Cu5PdP2As2 (Fmm2)

Cu5PdP2As2 was derived from Cu3PAs (Pmm2; itself a randomly generated crystal) by replacing 16.7% of the Cu by Pd in an ordered pattern.

Method
Structure relaxed by PBEsol in the program VASP. Relaxed separately: the machine-learned potential PET-OMAD-S.

Computing times, on virtual CPUs of a shared server
Method | k-points | One run
PBEsol (VASP) | 7×7×7 | 4.9 min on 2 CPUs
r2SCAN+rVV10 (VASP) | 7×7×7 | 11 min on 12 CPUs
PET-OMAD-S | n/a | under 1 s on 1 CPU
One run is the wall time to compute the 10-atom cell from scratch, at fixed geometry with those k-points, plus any analysis of its bands, orbitals and charges, which differs between methods.

The density of states is a broadened average over interpolated bands, and can be 20% or more from the value at the Fermi level itself. The formation energy's elemental references include orthorhombic P.

Structure
The crystal is orthorhombic, Fmm2 (No. 42), with a = 7.524 Å, b = 7.748 Å, c = 11.074 Å. Its sites are P 8d (0.247, 0, 0.3070); Pd 4a (0, 0, 0.9384); Cu 4a (0, 0, 0.4271), 8b (1/4, 1/4, 0.4248), 4a (0, 0, 0.6990), 4a (0, 0, 0.1885); As 8c (0, 0.258, 0.0697).

Properties
Method | Formation energy (eV/atom) | Volume per atom (Å³) | Bulk modulus (GPa) | Density of states within 0.4 eV of E_F (states/eV per atom)
PBEsol | 0.037 | 16.14 | n/a | 0.52
PET-OMAD-S | 0.060 | 16.15 | 96 | n/a

It has no band gap in PBEsol.

Stability
At 0 K, PET-OMAD-S finds no imaginary vibration in a supercell of 80 atoms. In PBEsol it is unstable against its elements.